Relaxed surfaces of Sm2O3 (Cmc21)

Miller indices refer to the conventional cell with roughly a = 3.6 Å, b = 14.3 Å, c = 5.9 Å. A slab's termination, or an adsorbate's site, needn't be the most stable one. Unless it was free, the lattice is the bulk crystal's, which may come from another functional.

A (010) slab (12 O and 8 Sm atoms), relaxed in r2SCAN:
20
Lattice="3.5697 0 0 0 5.8841 0 0 0 28.945" pbc="T T F"
O 0 4.294 7.765
Sm 1.785 3.143 8.164
O 1.785 1.217 9.28
Sm 0 5.695 9.835
O 1.785 4.162 10.102
O 0 0.95 11.768
Sm 1.785 2.544 11.862
O 0 3.738 12.765
Sm 0 5.789 13.819
O 1.785 1.584 14.021
O 1.785 4.526 14.924
Sm 0 2.847 15.126
O 0 0.796 16.18
Sm 1.785 5.487 17.083
O 0 3.892 17.177
O 1.785 1.22 18.843
Sm 0 2.753 19.11
O 1.785 4.159 19.665
Sm 1.785 0.201 20.781
O 0 1.352 21.18

A (112) slab (30 O and 20 Sm atoms), relaxed in r2SCAN with the first 18 atoms held:
50
Lattice="7.3854 0 0 -1.7254 9.0894 0 0 0 25.8081" pbc="T T F"
O 0.875 2.359 11.075
O 0.898 7.01 11.291
Sm 1.247 4.66 11.351
Sm 5.02 5.159 12.215
Sm 7.162 0.857 12.421
O 5.68 2.797 12.409
O 5.64 7.497 12.542
O 3.037 4.11 12.688
Sm 3.551 1.791 12.774
O 3.06 8.884 12.758
O 0.012 4.999 13.318
O 1.76 0.561 13.533
Sm 0.384 7.3 13.593
Sm 4.158 7.8 14.457
Sm 6.299 3.498 14.663
O 4.817 5.437 14.651
O 6.503 1.048 14.784
O 2.174 6.75 14.93
Sm 5.133 8.972 7.907
Sm -0.496 4.618 8.024
O 5.776 6.607 7.971
O -0.162 2.187 8.09
O 3.195 7.925 8.2
O 4.821 3.743 8.324
Sm 3.597 5.674 8.43
O 1.661 4.45 8.857
O -0.188 8.934 8.921
Sm 1.968 2.027 9.168
Sm 5.783 2.493 10.018
O 6.485 0.165 10.161
O -0.872 4.848 10.254
Sm -1.047 7.315 10.253
O 3.816 1.475 10.386
O 3.86 6.212 10.516
Sm 2.637 8.283 10.496
O 4.049 2.45 14.943
Sm 2.779 4.406 15.111
O 0.967 3.178 15.651
O -0.692 7.566 15.654
Sm 1.233 0.846 16.022
O 3.888 7.999 16.749
Sm 5.178 1.281 16.786
O 5.838 3.859 16.867
Sm 5.383 6.125 17.01
Sm 1.606 7.176 17.074
O 3.139 0.369 17.165
O 2.597 5.044 17.271
O -0.082 1.556 17.709
Sm 0.53 3.778 17.783
O -0.102 5.968 18.087

A (021) slab (18 O and 12 Sm atoms), relaxed in r2SCAN with the first 10 atoms held:
30
Lattice="3.5697 0 0 -1.7849 9.2726 0 0 0 28.4394" pbc="T T F"
O 1.785 2.242 12.278
Sm 0 9.216 12.386
O 0 6.93 13.06
Sm 0 3.302 13.435
O 0 0.116 13.9
O 1.785 4.754 13.898
Sm 1.785 6.896 14.724
O 0 2.749 15.668
O 0 8.142 15.872
Sm 0 0.509 16.162
O 0 7.743 7.918
Sm 0 5.546 8.159
O 0 3.328 8.645
Sm 1.785 8.764 9.033
O 1.785 5.749 9.348
O 1.785 0.771 9.8
Sm 1.785 2.973 10.024
O 1.785 8.155 11.164
O 0 4.46 11.334
Sm 1.785 5.954 11.674
Sm 1.785 3.668 16.719
O 1.785 5.973 17.011
O 1.785 1.466 17.498
Sm 0 7.246 18.089
O 0 3.731 18.412
O 1.785 8.651 18.439
Sm 0 1.567 19.291
Sm 1.785 4.621 19.918
O 0 5.954 20.037
O 1.785 2.419 20.405

A (152) slab (36 O and 24 Sm atoms), relaxed in r2SCAN with the first 22 atoms held:
60
Lattice="9.2517 0 0 -2.365 9.1419 0 0 0 26.0973" pbc="T T F"
O 4.211 5.207 11.248
O 5.122 7.999 11.29
O -0.415 5.872 11.775
Sm 6.392 6.155 11.796
Sm 2.931 8.557 11.92
O 0.557 8.669 11.914
O -0.327 1.612 12.117
Sm 2.047 1.632 12.228
O 4.238 2.373 12.626
Sm 8.264 3.712 12.757
O 1.456 3.798 13.028
O 2.367 6.59 13.069
O 6.082 4.463 13.554
Sm 3.638 4.746 13.575
Sm 0.176 7.147 13.699
O 7.054 7.26 13.694
O 6.17 0.202 13.897
Sm 8.544 0.223 14.007
O 1.484 0.964 14.406
Sm 5.509 2.303 14.537
O 7.953 2.388 14.808
O -0.388 5.18 14.849
O 2.849 0.07 8.098
O 4.802 8.48 8.223
Sm 2.686 9.026 8.372
Sm 1.585 1.898 8.544
O -0.58 2.371 8.51
O 5.348 4.393 8.558
Sm 7.702 4.414 8.833
O 0.415 5.448 9.096
Sm 4.765 6.515 9.19
O 6.998 6.579 9.609
O 2.439 7.332 9.822
Sm -0.206 7.689 9.832
O 1.007 0.503 10.064
Sm 8.032 0.804 10.072
O 5.601 1.013 10.136
O 2.477 3.063 10.213
Sm 4.828 3.159 10.448
O 7.044 3.752 10.863
Sm 1.726 5.196 10.872
O 3.338 3.161 15.442
Sm 0.929 3.32 15.388
O 4.369 5.921 15.399
Sm 6.734 5.684 15.49
O 1.112 7.932 15.665
Sm 3.453 7.999 15.841
Sm 2.879 0.867 16.345
O 5.543 8.86 16.362
O 5.237 1.046 16.504
O 6.072 3.81 16.7
Sm 7.396 1.989 16.954
O 0.439 1.661 17.177
O 1.536 4.504 17.166
Sm 3.77 4.719 17.153
Sm 0.706 6.596 17.41
O -1.646 6.651 17.384
O 3.004 6.781 17.723
Sm -2.144 8.638 18.021
O 0.008 8.767 18.135
